Relaxed surfaces of InTaPtO6 (P42nm)

Miller indices refer to the conventional cell with roughly a = 4.8 Å, c = 9.5 Å. A slab's termination, or an adsorbate's site, needn't be the most stable one. Unless it was free, the lattice is the bulk crystal's, which may come from another functional.

A (110) slab (8 In, 48 O, 8 Pt and 8 Ta atoms), relaxed in r2SCAN:
72
Lattice="6.686 0 0 0 9.5222 0 0 0 27.6324" pbc="T T F"
O 0 3.017 7.442
O 0 6.494 7.395
O 0 9.517 7.53
In 0 4.763 8.565
Ta 0 7.909 8.565
Pt 0 1.591 8.736
O 2.036 1.717 8.701
O 4.65 1.717 8.701
O 2.146 4.664 8.726
O 4.54 4.664 8.726
O 2.062 7.87 8.653
O 4.624 7.87 8.653
Pt 3.343 6.324 8.804
In 3.343 9.512 8.88
Ta 3.343 3.164 9.069
O 0 9.479 9.987
O 0 3.114 10.1
O 0 6.432 10.052
O 3.343 6.474 10.813
O 3.343 3.147 10.921
O 3.343 0.026 10.981
In 0 0.014 12.047
Ta 0 3.172 12.042
Pt 0 6.384 12.038
O 1.228 4.767 12.115
O 5.458 4.767 12.115
O 1.353 7.87 12.079
O 5.333 7.87 12.079
Pt 3.343 1.615 12.236
O 1.352 1.743 12.164
O 5.334 1.743 12.164
Ta 3.343 7.939 12.167
In 3.343 4.84 12.323
O 3.343 9.519 13.418
O 3.343 3.134 13.535
O 3.343 6.57 13.563
O 0 3.134 14.097
O 0 6.57 14.07
O 0 9.519 14.214
In 0 4.84 15.309
Pt 0 1.615 15.397
O 1.991 1.743 15.468
O 4.695 1.743 15.468
O 2.115 4.767 15.517
O 4.571 4.767 15.517
Ta 0 7.939 15.466
In 3.343 0.014 15.585
Ta 3.343 3.172 15.591
Pt 3.343 6.384 15.594
O 1.99 7.87 15.554
O 4.696 7.87 15.554
O 0 0.026 16.652
O 0 3.147 16.712
O 0 6.474 16.819
O 3.343 3.114 17.533
O 3.343 6.432 17.58
O 3.343 9.479 17.645
Ta 0 3.164 18.563
Pt 0 6.324 18.829
In 0 9.512 18.753
Pt 3.343 1.591 18.897
O 1.307 1.717 18.931
O 5.379 1.717 18.931
O 1.197 4.664 18.907
O 5.489 4.664 18.907
O 1.281 7.87 18.979
O 5.405 7.87 18.979
In 3.343 4.763 19.067
Ta 3.343 7.909 19.068
O 3.343 9.517 20.103
O 3.343 3.017 20.19
O 3.343 6.494 20.238

A (100) slab (6 In, 36 O, 6 Pt and 6 Ta atoms), relaxed in r2SCAN:
54
Lattice="4.7277 0 0 0 9.5222 0 0 0 28.6308" pbc="T T F"
O 0.543 1.837 7.312
O 0.661 7.812 7.361
O 0.859 4.778 7.534
In 0.022 0.036 8.29
Pt 0.003 6.368 8.437
Ta 0.25 3.249 8.466
O 3.783 4.656 9.235
O 3.73 1.673 9.259
O 3.689 7.878 9.276
O 1.506 3.105 9.858
O 1.309 6.45 9.883
O 1.507 9.521 9.871
Pt 2.432 1.581 10.748
Ta 2.369 7.948 10.728
In 2.465 4.778 10.834
O 3.261 9.492 11.61
O 3.387 3.068 11.707
O 3.357 6.527 11.688
O 1.021 1.72 12.215
O 0.981 7.879 12.193
O 0.912 4.733 12.278
In 0.043 0.014 13.137
Ta 0.049 3.13 13.146
Pt 0.034 6.367 13.114
O 3.888 4.744 13.96
O 3.81 7.867 14.048
O 3.796 1.712 14.102
O 1.433 6.474 14.529
O 1.446 3.106 14.583
O 1.525 9.505 14.671
Pt 2.398 1.606 15.517
In 2.407 4.775 15.494
Ta 2.412 7.892 15.485
O 3.345 3.118 16.438
O 3.385 6.481 16.416
O 3.275 9.494 16.353
O 0.993 1.766 16.943
O 1.023 7.829 16.924
O 0.897 4.731 17.021
In 0.101 0.017 17.796
Ta 0.005 3.187 17.903
Pt 0.068 6.342 17.882
O 3.672 1.689 18.748
O 3.871 4.76 18.76
O 3.87 7.866 18.773
O 1.326 3.117 19.355
O 1.366 6.434 19.372
O 1.419 9.417 19.396
Pt 2.366 1.607 20.194
Ta 2.614 8.01 20.165
In 2.386 4.797 20.341
O 3.222 0.017 21.097
O 3.025 3.051 21.269
O 2.907 6.599 21.319

A (210) slab (10 In, 60 O, 10 Pt and 10 Ta atoms), relaxed in r2SCAN with the first 36 atoms held:
90
Lattice="9.5222 0 0 0 10.5714 0 0 0 26.1241" pbc="T T F"
Pt 1.606 1.057 11.049
In 4.774 1.057 11.049
Ta 7.912 1.057 11.049
O 1.725 2.946 11.679
O 7.869 2.962 11.684
O 4.747 3.075 11.722
O 3.108 7.822 11.896
O 6.486 7.827 11.881
O 9.508 7.784 12.01
In 0.013 4.229 12.106
Ta 3.151 4.229 12.106
Pt 6.367 4.229 12.106
O 9.508 0.673 12.202
O 3.108 0.635 12.316
O 6.486 0.63 12.331
O 4.747 5.382 12.491
O 1.725 5.511 12.533
O 7.869 5.495 12.528
Pt 1.606 7.4 13.163
In 4.774 7.4 13.163
Ta 7.912 7.4 13.163
O 1.725 9.289 13.793
O 7.869 9.305 13.798
O 4.747 9.418 13.836
O 3.108 3.594 14.011
O 6.486 3.599 13.995
O 9.508 3.556 14.124
In 0.013 0 14.22
Ta 3.151 0 14.22
Pt 6.367 0 14.22
O 9.508 7.016 14.317
O 3.108 6.978 14.43
O 6.486 6.973 14.446
O 4.747 1.153 14.605
O 1.725 1.282 14.648
O 7.869 1.267 14.643
O 1.804 1.263 7.069
O 7.812 1.042 7.284
O 4.742 0.945 7.502
O 6.461 5.76 7.649
O 2.954 5.763 7.74
In 0.015 2.115 7.823
O 9.491 5.666 7.789
Pt 6.353 2.128 7.893
Ta 3.236 1.981 7.991
O 4.631 3.361 8.016
O 7.873 3.413 8.189
O 1.658 3.437 8.309
Ta 7.858 5.344 8.746
In 4.744 5.313 8.795
Pt 1.563 5.283 8.93
O 1.679 7.312 9.45
O 7.841 7.343 9.397
O 4.656 7.395 9.453
O 3.1 1.45 9.801
O 6.459 1.572 9.752
O 9.513 1.409 9.873
Pt 6.305 8.513 9.915
In 9.478 8.445 10.007
O 9.509 4.994 10.146
Ta 3.148 8.382 10.13
O 3.109 4.901 10.224
O 6.434 4.893 10.189
O 4.634 9.676 10.271
O 1.692 9.753 10.265
O 7.838 9.773 10.284
Pt 1.594 3.149 15.27
In 4.783 3.133 15.371
Ta 7.884 3.097 15.456
O 1.696 4.991 15.92
O 3.025 10.015 16.116
O 6.416 9.98 16.119
O 7.828 5.063 16.156
Ta 3.162 6.373 16.219
O 9.424 9.946 16.209
O 4.671 5.103 16.265
In 0.013 6.216 16.323
O 9.507 2.79 16.433
O 3.008 2.735 16.48
Pt 6.286 6.307 16.49
O 6.476 2.688 16.558
O 4.625 7.494 16.897
O 7.903 7.478 17.027
O 1.755 7.1 17.168
In 4.647 9.59 17.443
Pt 1.432 9.925 17.403
Ta 7.848 9.333 17.485
O 6.387 9.516 18.594
O 9.317 9.665 18.582
O 2.813 9.751 18.605

A (211) slab (10 In, 60 O, 10 Pt and 10 Ta atoms), relaxed in r2SCAN with the first 37 atoms held:
90
Lattice="10.5714 0 0 -4.2286 9.7541 0 0 0 26.1889" pbc="T T F"
O 3.075 6.412 11.045
Ta 1.057 3.176 11.075
Ta 4.229 8.053 11.075
O 5.511 9.537 11.183
O 0.635 8.14 11.27
O 7.827 4.748 11.578
O 2.962 3.355 11.685
Pt 1.057 0.036 11.772
Pt 4.229 4.914 11.772
O 5.382 6.578 11.796
O 0.63 4.846 12.018
O 2.946 0.056 12.413
O 7.784 1.826 12.359
In 4.229 1.821 12.459
O 0.673 1.868 12.547
O 5.495 3.538 12.51
In 7.4 6.698 12.459
O 3.594 8.507 12.925
Ta 7.4 3.634 13.139
O -1.153 6.87 13.11
Ta 0 8.512 13.139
O 5.511 0.242 13.247
O -3.594 8.598 13.334
O 3.599 5.206 13.642
O -1.267 3.813 13.749
Pt 7.4 0.495 13.836
Pt 0 5.372 13.836
O 1.153 7.037 13.86
O 6.973 5.304 14.082
O 3.556 2.285 14.423
O 9.289 0.515 14.477
In 0 2.279 14.523
In 3.171 7.156 14.523
O 7.016 2.326 14.611
O 1.267 3.996 14.574
O -0.635 8.966 14.989
O 5.189 7.328 15.174
O 5.545 4.067 7.545
O -2.88 8.823 7.924
O 3.509 2.34 8.02
O 5.914 0.91 8.284
In 2.327 0.842 8.451
In 5.27 5.804 8.576
Ta 5.24 2.643 8.765
O 7.37 6.023 8.835
O 1.646 7.72 8.878
Ta -2.119 7.632 9.15
O -0.672 9.003 9.111
O 4.784 7.607 9.276
O 7.291 2.908 9.418
O -0.859 6.143 9.496
O 1.434 4.197 9.582
Pt 8.469 4.497 9.664
Pt 1.158 9.353 9.739
O 4.822 4.339 9.98
O 1.375 1.326 10.232
In 1.13 6.198 10.256
In 8.409 1.417 10.398
O -0.886 3.056 10.354
O 2.999 9.472 10.411
O 4.865 1.448 10.466
O -2.777 8.051 10.849
O 1.355 0.687 15.297
Ta 3.115 4.004 15.256
Ta 6.349 8.999 15.271
O 2.762 9.079 15.408
O -0.661 5.723 15.72
Pt 6.314 5.838 15.831
Pt 3.22 0.949 15.94
O 5.035 4.304 15.917
O -3.13 7.497 15.952
O 2.754 5.735 16.189
O -0.42 2.794 16.539
In 6.287 2.727 16.555
O 7.474 4.444 16.594
O 5.132 1.006 16.697
O 2.854 2.784 16.686
In -1.146 7.674 16.711
O 5.56 9.684 16.895
Ta 2.269 9.251 17.265
Ta -1.175 4.631 17.362
O -1.438 9.606 17.438
Pt 9 1.56 17.542
O 3.226 7.723 17.697
Pt 1.781 6.306 17.751
O 0.789 8.026 17.828
O 0.65 4.887 18.169
O -1.641 6.211 18.156
O 7.383 0.692 18.368
O 8.563 3.222 18.426
